Relaxed structures from a DFT study of gaseous ReS; name: rhenium monosulfide

They can include metastable forms and fragments. An ion may have rearranged or come apart. Learned potentials proposed many of the starting structures.

The neutral form of ReS (1 Re and 1 S atoms, sextet), relaxed in ωB97X-D3(BJ):
2
pbc="F F F"
Re 1.051 0.065 0.084
S -1.051 -0.065 -0.084

The cation of ReS (1 Re and 1 S atoms, charge +1, quintet), relaxed in ωB97X-D3(BJ):
2
pbc="F F F"
Re 1.028 0.066 0.083
S -1.028 -0.066 -0.083

The anion of ReS (1 Re and 1 S atoms, charge -1, quintet), relaxed in ωB97X-D3(BJ):
2
pbc="F F F"
Re 1.066 0.068 0.086
S -1.066 -0.068 -0.086
